Computed properties of Mg3Hf2Ru (P4/mmm)

This crystal was built from Mg3Sc2Ru (P4/mmm; itself a constructed crystal) by replacing Sc by Hf.

Method
Our DFT code relaxed the cell in r2SCAN, with our DFT code's soft PAW datasets, plane waves to 500 eV, Gaussian smearing of 0.1 eV. A copy was also relaxed with PBEsol (our DFT code).

Computing times, on virtual CPUs of a shared AMD EPYC server
Method | k-points | One run
r2SCAN (our DFT code) | 12×12×3 | 45 s on 1 CPU
r2SCAN (VASP) | 12×12×3 | not given
PBEsol (our DFT code) | 12×12×3 | 32 s on 1 CPU
TM (VASP) | 12×12×3 | not given
r2SCAN+SOC (our DFT code) | 12×12×3 | 63 s on 4 CPUs
HSE12+SOC (our DFT code) | 10×10×3 | 2.2 min on 16 CPUs
HSE06 (our DFT code) | 10×10×3 | 42 s on 6 CPUs
PBEsol+DMFT (w2dynamics) | 12×12×4 | not given
One run is the wall time to compute the 6-atom cell from scratch, at fixed geometry with those k-points, plus any analysis of its bands, orbitals and charges, which differs between methods. DMFT's k-points and times are for primitive cells, which can have fewer atoms, and one run covers its bands and all the iterations of its loop.

The plasma energy is the unscreened one, from the bands' slopes on the Fermi surface, which was sampled on a fine grid of its own, and not on the k-mesh. It is not the plasmon's energy, which is shifted by transitions between bands. Among metals that have been measured, Drude fits to optical data mostly come within 10% of such values for simple and noble metals. They are up to about 40% lower for transition metals and their compounds, and lower still for strongly correlated ones. The mean over directions is a root mean square, and can be far from the value in any one direction: here the values in the basal plane and along c differ by a factor of up to 1.6. Spin-orbit coupling can matter with Hf: in tests on metals with 5d elements, it lowered the plasma energy by 5% typically and 17% at most. The product ρλ of resistivity and mean free path follows from the Fermi surface alone, which was sampled on a fine grid of its own, and not on the k-mesh. It assumes one mean free path λ for all electrons, and gives neither ρ nor λ by itself. The smaller it is, the less resistivity a thin film's or wire's surfaces add. As a guide to real films it is rough: among metals that have been measured, fits to resistivity against thickness match it for some, and are larger for most, at times tenfold. The mean over directions is a harmonic one, and can be far from the value in any one direction: here the values in the basal plane and along c differ by a factor of up to 2.3. Spin-orbit coupling can matter with Hf: in tests on W and Pt, it raised ρλ by 10 to 25%.

Structure
The crystal is tetragonal (P4/mmm). Its primitive cell in extended XYZ format, in Å:
6
Lattice="3.192 0 0 0 3.192 0 0 0 11.9443" pbc="T T T"
Mg 0 0 0
Mg 1.596 1.596 2.107
Mg 1.596 1.596 9.837
Hf 0 0 4.341
Hf 0 0 7.603
Ru 1.596 1.596 5.972

Stability
At 0 K, PBEsol finds an imaginary vibration in a supercell of 192 atoms, which may only come from too few k-points.

Properties
Method | Formation energy (eV/atom) | Volume per atom (Å³) | Drude plasma energy (mean over directions), in eV | Resistivity times mean free path, ρλ (mean over directions), in 10⁻¹⁶ Ω m²
r2SCAN | −0.163 | 20.28 | 3.86 | 12.1
PBEsol | −0.139 | 20.02 | 4.06 | 11.3

It has no band gap in r2SCAN, and the states at the Fermi level are mainly Hf d. It has none in HSE12+SOC or HSE06 either. Dynamical mean-field theory (PBEsol+DMFT in w2dynamics; U = 4.7 eV and J = 0.62 eV on Ru d) describes the paramagnet at 600 K. Such results depend on U and J. The paramagnet is a Fermi liquid. It has a mass enhancement of 1.0 and no large unscreened d moment.